Relaxed structures from a DFT study of Tc on Al's site in AlN (P63mc)

They can include metastable forms and reference structures, such as a clean host or a free molecule. Learned potentials proposed many of the starting structures, and made any amorphous part.

A periodic cell (Al149N150Tc, charge +2, net moment 2 μB), relaxed in DD-r2SCAN (23.6% exact exchange):
300
Lattice="15.468 0 0 -7.734 13.3956 0 0 0 14.8518" pbc="T T T"
N 0.001 1.785 1.889
N 3.095 1.785 1.886
N 6.186 1.785 1.888
N 9.276 1.785 1.886
N 12.371 1.785 1.889
N -1.548 4.465 1.889
N 1.547 4.464 1.889
N 4.64 4.458 1.886
N 7.731 4.458 1.886
N 10.824 4.464 1.888
N -3.095 7.147 1.889
N -0.002 7.147 1.889
N 3.093 7.145 1.89
N 6.186 7.106 1.878
N 9.279 7.145 1.89
N -4.636 9.828 1.886
N -1.548 9.827 1.886
N 1.54 9.828 1.886
N 4.606 9.843 1.878
N 7.766 9.843 1.878
N -6.182 12.505 1.886
N -3.094 12.504 1.888
N -0.002 12.504 1.888
N 3.085 12.505 1.886
N 6.186 12.502 1.89
Tc 6.186 8.931 2.368
Al 1.552 0.905 2.475
Al 4.641 0.892 2.474
Al 7.73 0.892 2.474
Al 10.82 0.905 2.475
Al 13.92 0.914 2.475
Al -0.003 3.573 2.474
Al 3.085 3.561 2.475
Al 6.186 3.559 2.478
Al 9.287 3.561 2.474
Al 12.375 3.574 2.474
Al -1.548 6.249 2.474
Al 1.528 6.241 2.475
Al 4.577 6.2 2.497
Al 7.794 6.2 2.497
Al 10.844 6.241 2.475
Al -3.082 8.93 2.475
Al -0.015 8.93 2.475
Al 3.017 8.903 2.497
Al 9.355 8.903 2.497
Al -4.63 11.616 2.478
Al -1.548 11.612 2.474
Al 1.534 11.616 2.478
Al 4.625 11.689 2.497
Al 7.746 11.689 2.497
N 6.186 8.931 4.308
N 1.545 0.893 4.364
N 4.639 0.894 4.364
N 7.733 0.894 4.364
N 10.827 0.893 4.364
N 13.92 0.891 4.364
N -0.001 3.572 4.363
N 3.092 3.573 4.364
N 6.186 3.575 4.366
N 9.279 3.573 4.363
N 12.373 3.572 4.363
N -1.548 6.252 4.363
N 1.548 6.253 4.364
N 4.637 6.252 4.366
N 7.734 6.252 4.365
N 10.824 6.253 4.364
N -3.096 8.93 4.364
N -0.001 8.93 4.364
N 3.091 8.929 4.366
N 9.28 8.929 4.366
N -4.644 11.609 4.366
N -1.548 11.609 4.364
N 1.547 11.609 4.366
N 4.64 11.611 4.366
N 7.732 11.611 4.366
Al 0 1.79 4.953
Al 3.094 1.785 4.953
Al 6.186 1.782 4.952
Al 9.278 1.785 4.953
Al 12.372 1.79 4.953
Al 4.636 4.45 4.961
Al 7.735 4.45 4.961
Al -1.548 4.465 4.951
Al 1.543 4.463 4.953
Al 10.829 4.463 4.953
Al -3.091 7.143 4.953
Al -0.005 7.144 4.953
Al 3.082 7.139 4.969
Al 6.186 7.095 4.971
Al 9.29 7.138 4.969
Al -4.627 9.829 4.962
Al -1.548 9.825 4.953
Al 1.531 9.829 4.962
Al 4.596 9.848 4.971
Al 7.775 9.848 4.971
Al -6.177 12.513 4.962
Al -3.091 12.505 4.953
Al -0.005 12.505 4.953
Al 3.08 12.513 4.962
Al 6.186 12.515 4.969
N -0.002 1.785 6.841
N 3.092 1.786 6.841
N 6.186 1.787 6.841
N 9.28 1.786 6.841
N 12.373 1.785 6.841
N -1.548 4.465 6.84
N 1.546 4.466 6.841
N 4.64 4.469 6.845
N 7.732 4.469 6.845
N 10.825 4.466 6.841
N -3.096 7.145 6.841
N 0 7.145 6.841
N 3.094 7.146 6.848
N 9.277 7.146 6.848
N 6.186 7.154 6.837
N -4.646 9.823 6.845
N -1.548 9.823 6.841
N 1.549 9.823 6.845
N 4.647 9.819 6.838
N 7.724 9.819 6.838
N -6.191 12.5 6.845
N -3.096 12.502 6.841
N 0 12.502 6.841
N 3.095 12.5 6.845
N 6.186 12.5 6.848
Al 1.545 0.896 7.43
Al 4.639 0.893 7.427
Al 7.732 0.893 7.427
Al 10.826 0.896 7.429
Al 13.92 0.899 7.431
Al -0.002 3.573 7.427
Al 3.09 3.571 7.429
Al 6.186 3.569 7.431
Al 9.282 3.571 7.43
Al 12.374 3.573 7.427
Al 1.541 6.249 7.431
Al 4.635 6.249 7.439
Al 7.736 6.249 7.439
Al 10.831 6.249 7.431
Al -1.548 6.25 7.427
Al -3.092 8.929 7.429
Al -0.004 8.929 7.429
Al 3.088 8.929 7.439
Al 9.283 8.929 7.439
Al -4.639 11.611 7.432
Al -1.548 11.61 7.427
Al 1.543 11.612 7.431
Al 4.639 11.614 7.439
Al 7.733 11.614 7.439
Al 6.186 8.931 7.452
N 1.545 0.893 9.318
N 4.639 0.893 9.316
N 7.733 0.893 9.316
N 10.827 0.893 9.318
N 13.92 0.893 9.319
N -0.001 3.572 9.316
N 3.092 3.573 9.318
N 6.186 3.572 9.319
N 9.279 3.573 9.318
N 12.373 3.572 9.316
N -1.548 6.251 9.316
N 1.546 6.252 9.319
N 4.643 6.254 9.327
N 7.729 6.254 9.327
N 10.826 6.252 9.319
N -3.096 8.93 9.318
N -0.001 8.93 9.318
N 3.096 8.933 9.327
N 6.186 8.931 9.337
N 9.275 8.933 9.327
N -4.642 11.61 9.319
N -1.548 11.61 9.316
N 1.546 11.61 9.319
N 4.639 11.605 9.327
N 7.732 11.605 9.327
Al -0.001 1.788 9.901
Al 3.093 1.786 9.9
Al 6.186 1.784 9.9
Al 9.278 1.786 9.9
Al 12.372 1.788 9.901
Al -1.548 4.465 9.9
Al 1.544 4.464 9.901
Al 4.638 4.46 9.902
Al 7.733 4.46 9.902
Al 10.828 4.464 9.901
Al -3.093 7.144 9.901
Al -0.004 7.144 9.901
Al 3.088 7.142 9.903
Al 6.186 7.141 9.917
Al 9.284 7.142 9.903
Al -4.637 9.826 9.902
Al -1.548 9.825 9.9
Al 1.54 9.826 9.902
Al 4.636 9.825 9.917
Al 7.735 9.825 9.917
Al -6.184 12.506 9.902
Al -3.093 12.504 9.9
Al -0.004 12.504 9.9
Al 3.088 12.506 9.902
Al 6.186 12.508 9.903
N -0.001 1.787 11.792
N 3.093 1.786 11.791
N 6.186 1.785 11.791
N 9.279 1.786 11.791
N 12.373 1.787 11.792
N -1.548 4.465 11.791
N 1.545 4.465 11.792
N 4.639 4.463 11.794
N 7.733 4.463 11.794
N 10.827 4.465 11.793
N -3.094 7.145 11.793
N -0.002 7.145 11.792
N 3.09 7.143 11.796
N 6.186 7.145 11.821
N 9.282 7.143 11.796
N -4.639 9.825 11.794
N -1.548 9.825 11.791
N 1.543 9.825 11.794
N 4.64 9.823 11.821
N 7.732 9.823 11.821
N -6.186 12.504 11.794
N -3.094 12.503 11.791
N -0.002 12.503 11.791
N 3.09 12.504 11.794
N 6.186 12.506 11.796
Al 1.547 0.898 12.372
Al 4.64 0.893 12.373
Al 7.732 0.893 12.373
Al 10.825 0.898 12.372
Al 13.92 0.902 12.373
Al -0.003 3.573 12.373
Al 3.089 3.569 12.372
Al 6.186 3.567 12.372
Al 9.283 3.569 12.372
Al 12.374 3.573 12.373
Al -1.548 6.25 12.373
Al 1.538 6.247 12.373
Al 4.627 6.24 12.366
Al 7.745 6.24 12.366
Al 10.834 6.247 12.373
Al -3.09 8.929 12.372
Al -0.006 8.93 12.372
Al 3.077 8.926 12.366
Al 6.186 8.931 12.372
Al 9.295 8.926 12.366
Al -4.637 11.613 12.372
Al -1.548 11.611 12.373
Al 1.541 11.613 12.372
Al 4.636 11.626 12.366
Al 7.736 11.626 12.366
N 1.545 0.896 14.265
N 4.639 0.893 14.265
N 7.733 0.893 14.265
N 10.826 0.896 14.265
N 13.92 0.896 14.268
N -0.002 3.573 14.266
N 3.09 3.571 14.265
N 6.186 3.572 14.267
N 9.282 3.571 14.265
N 12.374 3.573 14.266
N 4.631 6.245 14.268
N 7.741 6.245 14.268
N -1.548 6.251 14.266
N 1.543 6.25 14.268
N 10.829 6.25 14.268
N -3.093 8.929 14.265
N -0.004 8.929 14.265
N 3.083 8.927 14.268
N 6.186 8.931 14.328
N 9.289 8.926 14.268
N -4.641 11.61 14.267
N -1.548 11.61 14.265
N 1.545 11.61 14.267
N 4.638 11.62 14.268
N 7.734 11.62 14.268
Al 0 1.791 14.847
Al 3.094 1.785 14.845
Al 6.186 1.782 14.847
Al 9.277 1.785 14.845
Al 12.371 1.791 14.847
Al 4.635 4.449 14.842
Al 7.737 4.449 14.842
Al -1.548 4.465 14.848
Al 1.542 4.462 14.847
Al 10.829 4.462 14.847
Al -3.09 7.144 14.847
Al -0.006 7.144 14.847
Al 3.08 7.137 14.842
Al 6.186 7.107 14.766
Al 9.292 7.137 14.842
Al -4.626 9.828 14.842
Al -1.548 9.826 14.845
Al 1.529 9.828 14.842
Al 4.606 9.843 14.766
Al 7.765 9.842 14.766
Al -6.177 12.514 14.842
Al -3.091 12.505 14.847
Al -0.005 12.505 14.847
Al 3.08 12.514 14.842
Al 6.186 12.517 14.842

A periodic cell (Al149N150Tc, charge +1, net moment 1 μB), relaxed in DD-r2SCAN (23.6% exact exchange):
300
Lattice="15.468 0 0 -7.734 13.3956 0 0 0 14.8518" pbc="T T T"
N 0.002 1.785 1.89
N 3.095 1.785 1.888
N 6.186 1.785 1.889
N 9.277 1.786 1.888
N 12.374 1.784 1.891
N -1.546 4.464 1.89
N 1.548 4.464 1.89
N 4.637 4.453 1.887
N 7.74 4.451 1.888
N 10.828 4.463 1.89
N 6.204 7.044 1.863
N -3.091 7.144 1.89
N 0.001 7.146 1.891
N 3.099 7.146 1.891
N 9.284 7.142 1.893
N -4.626 9.825 1.888
N -1.549 9.826 1.888
N 1.526 9.829 1.888
N 4.532 9.887 1.87
N 7.827 9.858 1.863
N -6.178 12.511 1.887
N -3.093 12.504 1.889
N -0.005 12.505 1.889
N 3.078 12.518 1.888
N 6.188 12.497 1.891
Tc 6.136 8.956 2.247
Al 1.552 0.901 2.477
Al 4.641 0.892 2.475
Al 7.731 0.894 2.475
Al 10.82 0.907 2.478
Al 13.923 0.904 2.476
Al -0.001 3.572 2.475
Al 3.089 3.563 2.477
Al 6.188 3.564 2.476
Al 9.287 3.564 2.477
Al 12.377 3.572 2.475
Al -1.546 6.249 2.475
Al 1.538 6.244 2.476
Al 4.612 6.211 2.493
Al 7.777 6.209 2.501
Al 10.839 6.244 2.477
Al -3.084 8.929 2.477
Al -0.017 8.93 2.478
Al 3.016 8.911 2.501
Al 9.337 8.915 2.5
Al -4.634 11.612 2.476
Al -1.549 11.611 2.475
Al 1.534 11.617 2.478
Al 4.618 11.687 2.502
Al 7.754 11.653 2.493
N 6.181 8.933 4.318
N 1.547 0.893 4.366
N 4.639 0.893 4.365
N 7.733 0.894 4.366
N 10.826 0.894 4.368
N 13.921 0.892 4.366
N 0 3.572 4.365
N 3.093 3.572 4.366
N 6.187 3.573 4.367
N 9.281 3.572 4.368
N 12.375 3.572 4.365
N 4.636 6.248 4.367
N 7.738 6.249 4.374
N -1.546 6.251 4.365
N 1.548 6.252 4.365
N 10.828 6.251 4.367
N -3.094 8.93 4.367
N -0.002 8.931 4.367
N 3.085 8.93 4.371
N 9.284 8.927 4.374
N -4.642 11.609 4.367
N -1.548 11.609 4.366
N 1.545 11.61 4.368
N 4.636 11.617 4.371
N 7.734 11.614 4.367
Al 6.183 7.139 4.94
Al 4.63 9.829 4.949
Al 7.737 9.829 4.939
Al 0 1.788 4.952
Al 3.094 1.785 4.953
Al 6.186 1.785 4.952
Al 9.278 1.787 4.954
Al 12.374 1.788 4.953
Al -1.547 4.465 4.951
Al 1.546 4.464 4.952
Al 4.64 4.458 4.958
Al 7.734 4.458 4.961
Al 10.829 4.464 4.953
Al -3.092 7.143 4.953
Al -0.002 7.144 4.953
Al 3.089 7.141 4.963
Al 9.286 7.141 4.965
Al -4.635 9.826 4.96
Al -1.549 9.825 4.954
Al 1.536 9.828 4.962
Al -6.182 12.506 4.958
Al -3.093 12.504 4.952
Al -0.004 12.505 4.953
Al 3.084 12.509 4.963
Al 6.187 12.508 4.963
N -0.001 1.786 6.842
N 3.093 1.786 6.842
N 6.186 1.787 6.841
N 9.28 1.786 6.843
N 12.374 1.785 6.842
N -1.547 4.465 6.841
N 1.547 4.466 6.842
N 4.64 4.467 6.845
N 7.733 4.466 6.847
N 10.827 4.465 6.842
N -3.094 7.144 6.842
N 0 7.144 6.842
N 3.094 7.145 6.848
N 9.28 7.144 6.85
N 6.186 7.151 6.832
N -4.642 9.824 6.847
N -1.548 9.824 6.843
N 1.547 9.824 6.848
N 4.644 9.821 6.835
N 7.727 9.82 6.832
N -6.189 12.501 6.845
N -3.095 12.503 6.841
N -0.001 12.503 6.842
N 3.093 12.502 6.848
N 6.186 12.501 6.848
Al 1.546 0.894 7.428
Al 4.64 0.893 7.427
Al 7.732 0.894 7.427
Al 10.827 0.895 7.429
Al 13.921 0.896 7.429
Al -0.001 3.572 7.426
Al 3.092 3.572 7.428
Al 6.186 3.57 7.429
Al 9.282 3.572 7.428
Al 12.375 3.572 7.427
Al 10.83 6.25 7.429
Al -1.547 6.25 7.427
Al 1.544 6.25 7.429
Al 4.642 6.253 7.43
Al 7.731 6.253 7.429
Al -3.093 8.929 7.428
Al -0.003 8.929 7.429
Al 3.094 8.931 7.432
Al 6.187 8.93 7.435
Al 9.278 8.932 7.429
Al -4.639 11.611 7.429
Al -1.548 11.61 7.427
Al 1.543 11.611 7.431
Al 4.639 11.609 7.432
Al 7.733 11.607 7.43
N 1.546 0.893 9.317
N 4.64 0.893 9.317
N 7.733 0.893 9.317
N 10.827 0.894 9.318
N 13.921 0.893 9.318
N 0 3.572 9.317
N 3.093 3.573 9.317
N 6.186 3.571 9.318
N 9.281 3.573 9.318
N 12.374 3.572 9.317
N -1.547 6.251 9.317
N 1.546 6.251 9.318
N 4.644 6.254 9.323
N 7.729 6.254 9.322
N 10.828 6.251 9.318
N -3.094 8.93 9.318
N -0.001 8.93 9.318
N 3.097 8.933 9.325
N 6.186 8.931 9.328
N 9.276 8.933 9.322
N -4.641 11.61 9.318
N -1.548 11.61 9.317
N 1.545 11.61 9.319
N 4.639 11.605 9.325
N 7.733 11.605 9.323
Al 0 1.787 9.901
Al 3.093 1.786 9.9
Al 6.186 1.785 9.901
Al 9.279 1.786 9.9
Al 12.374 1.788 9.901
Al -1.547 4.465 9.901
Al 1.545 4.464 9.901
Al 4.64 4.463 9.899
Al 7.733 4.463 9.899
Al 10.828 4.465 9.901
Al -3.093 7.144 9.901
Al -0.002 7.144 9.901
Al 3.091 7.143 9.899
Al 6.187 7.146 9.913
Al 9.283 7.143 9.898
Al -4.639 9.825 9.899
Al -1.548 9.824 9.9
Al 1.543 9.825 9.9
Al 4.641 9.823 9.914
Al 7.732 9.823 9.913
Al -6.185 12.504 9.899
Al -3.094 12.504 9.901
Al -0.003 12.504 9.901
Al 3.09 12.505 9.9
Al 6.187 12.505 9.899
N 0 1.787 11.792
N 3.094 1.786 11.79
N 6.186 1.786 11.792
N 9.279 1.786 11.791
N 12.374 1.787 11.792
N -1.547 4.465 11.792
N 1.546 4.465 11.792
N 4.64 4.463 11.791
N 7.733 4.463 11.789
N 10.828 4.464 11.792
N -3.093 7.144 11.792
N -0.001 7.144 11.792
N 3.09 7.143 11.791
N 9.284 7.142 11.789
N 6.187 7.15 11.819
N -4.639 9.825 11.789
N -1.548 9.825 11.791
N 1.543 9.825 11.791
N 4.644 9.821 11.822
N 7.728 9.82 11.819
N -6.186 12.503 11.79
N -3.094 12.503 11.792
N -0.002 12.503 11.792
N 3.09 12.505 11.791
N 6.186 12.506 11.791
Al 1.547 0.896 12.372
Al 4.64 0.893 12.374
Al 7.732 0.894 12.374
Al 10.825 0.897 12.372
Al 13.921 0.899 12.374
Al -0.001 3.573 12.375
Al 3.091 3.57 12.372
Al 6.187 3.57 12.373
Al 9.282 3.57 12.372
Al 12.375 3.573 12.375
Al 1.542 6.248 12.374
Al 4.63 6.243 12.368
Al 7.745 6.243 12.367
Al 10.832 6.249 12.374
Al -1.547 6.25 12.375
Al -3.092 8.93 12.372
Al -0.005 8.93 12.372
Al 3.079 8.925 12.366
Al 6.187 8.93 12.397
Al 9.293 8.925 12.367
Al -4.639 11.61 12.373
Al -1.548 11.61 12.374
Al 1.542 11.612 12.373
Al 4.637 11.625 12.366
Al 7.735 11.622 12.368
N 1.547 0.896 14.264
N 4.64 0.893 14.266
N 7.733 0.894 14.266
N 10.826 0.898 14.264
N 13.921 0.895 14.268
N -0.001 3.572 14.267
N 3.091 3.57 14.264
N 6.187 3.573 14.266
N 9.284 3.57 14.264
N 12.376 3.572 14.267
N -1.546 6.25 14.267
N 4.629 6.243 14.261
N 7.747 6.242 14.258
N 10.831 6.249 14.267
N 1.545 6.25 14.268
N -3.091 8.928 14.264
N -0.005 8.929 14.264
N 3.077 8.926 14.261
N 9.295 8.923 14.258
N -4.641 11.609 14.266
N -1.548 11.609 14.266
N 1.545 11.61 14.267
N 4.636 11.626 14.261
N 7.735 11.623 14.26
N 6.184 8.932 14.369
Al 0.001 1.789 14.849
Al 3.094 1.785 14.848
Al 6.186 1.784 14.849
Al 9.279 1.787 14.848
Al 12.373 1.789 14.849
Al -1.547 4.465 14.85
Al 1.545 4.462 14.849
Al 4.636 4.453 14.846
Al 7.74 4.454 14.847
Al 10.83 4.463 14.849
Al -3.09 7.143 14.849
Al -0.003 7.144 14.849
Al 3.086 7.139 14.846
Al 6.189 7.09 14.807
Al 9.29 7.139 14.848
Al -4.628 9.824 14.847
Al -1.549 9.825 14.848
Al 1.529 9.827 14.846
Al 7.781 9.848 14.808
Al 4.591 9.852 14.787
Al -6.179 12.512 14.846
Al -3.093 12.504 14.849
Al -0.005 12.505 14.85
Al 3.082 12.516 14.846
Al 6.188 12.511 14.846

A periodic cell (Al149N150Tc), relaxed in DD-r2SCAN (23.6% exact exchange):
300
Lattice="15.468 0 0 -7.734 13.3956 0 0 0 14.8518" pbc="T T T"
Al 0.003 1.789 0.001
Al 3.092 1.788 0.001
Al 6.182 1.789 0.001
Al 9.254 1.83 0.021
Al 12.399 1.83 0.021
Al -1.541 4.475 0.004
Al 1.547 4.464 0.001
Al 4.637 4.464 0.001
Al 7.726 4.475 0.004
Al 10.826 4.471 0
Al -3.095 7.145 0
Al -0.007 7.133 0.004
Al 3.092 7.14 0.001
Al 6.191 7.133 0.004
Al 9.28 7.145 0
Al -4.642 9.823 0
Al -1.553 9.821 0
Al 1.521 9.779 0.021
Al 4.664 9.779 0.021
Al 7.738 9.821 -0.001
Al -6.176 12.504 0.004
Al -3.107 12.504 0.004
Al -0.052 12.503 0.021
Al 6.237 12.504 0.021
N 0 1.787 1.892
N 3.092 1.787 1.892
N 6.184 1.787 1.892
N 9.272 1.795 1.899
N 12.381 1.795 1.899
N -1.546 4.467 1.895
N 1.546 4.465 1.892
N 4.638 4.465 1.892
N 7.731 4.467 1.895
N 10.826 4.466 1.892
N -3.095 7.144 1.892
N -0.002 7.142 1.895
N 3.092 7.143 1.892
N 6.187 7.142 1.895
N 9.279 7.144 1.892
N -4.642 9.824 1.892
N -1.549 9.823 1.892
N 1.542 9.813 1.899
N 4.642 9.813 1.899
N 7.734 9.823 1.892
N -6.186 12.503 1.895
N -3.098 12.503 1.895
N -0.013 12.505 1.899
N 3.092 12.503 1.867
N 6.197 12.505 1.899
Al 10.826 0.879 2.448
Al 1.557 11.617 2.447
Al 4.627 11.617 2.447
Al 1.546 0.894 2.477
Al 4.638 0.894 2.477
Al 7.731 0.894 2.483
Al 13.921 0.894 2.483
Al -0.001 3.573 2.477
Al 3.092 3.572 2.476
Al 6.185 3.573 2.477
Al 9.279 3.577 2.483
Al 12.373 3.577 2.483
Al -1.549 6.252 2.479
Al 1.545 6.251 2.477
Al 4.639 6.251 2.477
Al 7.733 6.252 2.479
Al 10.826 6.253 2.475
Al -3.096 8.93 2.475
Al -0.005 8.928 2.483
Al 3.092 8.929 2.483
Al 6.19 8.928 2.483
Al 9.28 8.93 2.475
Al -4.642 11.609 2.479
Al -1.552 11.608 2.483
Al 7.736 11.608 2.483
N 1.546 0.894 4.367
N 4.639 0.893 4.367
N 7.732 0.893 4.372
N 10.826 0.892 4.355
N 13.92 0.894 4.372
N -0.001 3.572 4.367
N 3.092 3.572 4.367
N 6.185 3.572 4.368
N 9.28 3.574 4.372
N 12.373 3.574 4.372
N -1.549 6.252 4.369
N 1.545 6.251 4.368
N 4.639 6.251 4.368
N 7.733 6.252 4.369
N 10.826 6.252 4.367
N -3.096 8.93 4.366
N -0.003 8.93 4.372
N 3.092 8.93 4.372
N 6.187 8.93 4.372
N 9.28 8.93 4.366
N -4.642 11.609 4.369
N -1.55 11.609 4.372
N 1.546 11.61 4.355
N 4.638 11.61 4.355
N 7.734 11.609 4.372
Al 9.284 1.784 4.948
Al 12.368 1.784 4.948
Al 1.545 9.829 4.948
Al 4.639 9.829 4.948
Al 0.003 12.5 4.948
Al 3.092 12.503 4.94
Al 6.181 12.5 4.948
Al -0.001 1.787 4.951
Al 3.092 1.787 4.951
Al 6.185 1.786 4.951
Al -1.547 4.465 4.952
Al 1.546 4.465 4.951
Al 4.639 4.465 4.951
Al 7.732 4.465 4.952
Al 10.826 4.467 4.952
Al -3.095 7.145 4.951
Al -0.001 7.144 4.952
Al 3.092 7.144 4.951
Al 6.185 7.144 4.952
Al 9.28 7.145 4.951
Al -4.642 9.823 4.951
Al -1.55 9.823 4.952
Al 7.734 9.823 4.952
Al -6.188 12.504 4.952
Al -3.095 12.503 4.952
N 0 1.787 6.841
N 3.092 1.787 6.842
N 6.185 1.787 6.841
N 9.283 1.785 6.844
N 12.369 1.785 6.844
N -1.547 4.465 6.842
N 1.546 4.465 6.842
N 4.639 4.465 6.842
N 7.732 4.465 6.842
N 10.826 4.467 6.842
N -3.095 7.145 6.842
N -0.001 7.144 6.842
N 3.092 7.143 6.841
N 6.185 7.144 6.842
N 9.28 7.145 6.842
N -4.642 9.823 6.842
N -1.55 9.823 6.842
N 1.545 9.828 6.844
N 4.639 9.828 6.844
N 7.734 9.823 6.842
N -6.188 12.504 6.842
N -3.095 12.504 6.842
N 0.002 12.5 6.844
N 3.092 12.503 6.84
N 6.183 12.501 6.844
Al 1.546 0.894 7.426
Al 4.639 0.894 7.425
Al 7.732 0.894 7.419
Al 10.826 0.888 7.432
Al 13.921 0.894 7.419
Al -0.001 3.572 7.426
Al 3.092 3.572 7.426
Al 6.185 3.572 7.425
Al 9.28 3.573 7.422
Al 12.373 3.573 7.422
Al -1.548 6.252 7.425
Al 1.546 6.251 7.425
Al 4.639 6.251 7.425
Al 7.733 6.252 7.425
Al 10.826 6.252 7.426
Al -3.096 8.93 7.427
Al -0.002 8.931 7.422
Al 3.092 8.93 7.419
Al 6.187 8.931 7.422
Al 9.28 8.93 7.427
Al -4.642 11.61 7.425
Al -1.549 11.609 7.422
Al 1.55 11.612 7.432
Al 4.635 11.612 7.432
Al 7.733 11.609 7.422
N 1.546 0.894 9.316
N 4.638 0.894 9.316
N 7.729 0.895 9.309
N 10.826 0.885 9.336
N 13.923 0.895 9.309
N -0.001 3.573 9.316
N 3.092 3.572 9.317
N 6.185 3.573 9.316
N 9.28 3.575 9.312
N 12.373 3.575 9.312
N -1.549 6.252 9.315
N 1.545 6.251 9.316
N 4.639 6.251 9.316
N 7.733 6.252 9.315
N 10.826 6.252 9.317
N -3.095 8.93 9.317
N -0.004 8.929 9.312
N 3.092 8.927 9.309
N 6.188 8.929 9.312
N 9.28 8.93 9.317
N -4.642 11.609 9.315
N -1.55 11.608 9.312
N 1.552 11.614 9.336
N 4.632 11.614 9.336
N 7.735 11.608 9.312
Al 0 1.787 9.9
Al 3.092 1.787 9.901
Al 6.184 1.787 9.9
Al 9.271 1.791 9.892
Al 12.381 1.791 9.892
Al -1.547 4.467 9.898
Al 1.546 4.465 9.901
Al 4.639 4.465 9.901
Al 7.732 4.467 9.898
Al 10.826 4.466 9.899
Al -3.095 7.145 9.901
Al -0.002 7.143 9.898
Al 3.092 7.143 9.9
Al 6.186 7.143 9.898
Al 9.279 7.144 9.901
Al -4.642 9.824 9.901
Al -1.549 9.823 9.899
Al 1.545 9.814 9.892
Al 4.639 9.814 9.892
Al 7.733 9.823 9.899
Al -6.187 12.503 9.898
Al -3.096 12.503 9.898
Al -0.01 12.507 9.892
Al 3.092 12.503 9.939
Al 6.194 12.507 9.892
N 0.001 1.788 11.793
N 3.092 1.787 11.792
N 6.184 1.787 11.793
N 9.265 1.797 11.776
N 12.388 1.797 11.776
N -1.545 4.468 11.788
N 1.546 4.465 11.792
N 4.638 4.465 11.792
N 7.729 4.468 11.788
N 10.826 4.465 11.792
N -3.095 7.144 11.792
N -0.002 7.14 11.788
N 3.092 7.142 11.792
N 6.186 7.14 11.788
N 9.279 7.144 11.792
N -4.642 9.824 11.792
N -1.548 9.824 11.792
N 1.543 9.806 11.776
N 4.641 9.806 11.776
N 7.732 9.824 11.792
N -6.184 12.505 11.788
N -3.099 12.504 11.788
N -0.018 12.51 11.776
N 6.202 12.51 11.776
N 3.092 12.503 11.898
Al 1.547 0.893 12.376
Al 4.638 0.893 12.375
Al 7.731 0.894 12.375
Al 13.922 0.894 12.375
Al 10.826 0.951 12.359
Al -0.001 3.574 12.375
Al 3.092 3.572 12.376
Al 6.185 3.574 12.375
Al 9.274 3.58 12.375
Al 12.379 3.58 12.376
Al -1.548 6.251 12.375
Al 1.545 6.25 12.375
Al 4.64 6.25 12.375
Al 7.733 6.251 12.375
Al 10.826 6.252 12.377
Al -3.096 8.93 12.377
Al -0.005 8.922 12.376
Al 3.092 8.928 12.375
Al 6.19 8.922 12.375
Al 9.28 8.93 12.377
Al -4.642 11.61 12.375
Al -1.558 11.611 12.376
Al 1.495 11.581 12.359
Al 4.689 11.581 12.358
Al 7.742 11.611 12.376
N 10.826 1.075 14.228
N 1.388 11.519 14.228
N 4.797 11.519 14.228
N 1.547 0.894 14.268
N 4.637 0.894 14.268
N 7.734 0.892 14.27
N 13.919 0.892 14.27
N 0 3.574 14.268
N 3.092 3.572 14.267
N 6.184 3.574 14.268
N 9.267 3.599 14.266
N 12.386 3.599 14.266
N 1.545 6.25 14.268
N 4.639 6.25 14.268
N -1.549 6.252 14.266
N 7.734 6.252 14.266
N 10.826 6.255 14.267
N -3.098 8.929 14.267
N -0.018 8.906 14.266
N 3.092 8.932 14.27
N 6.202 8.906 14.265
N 9.283 8.929 14.267
N -4.642 11.608 14.266
N -1.578 11.607 14.266
N 7.762 11.607 14.266
Tc 3.092 12.503 14.535
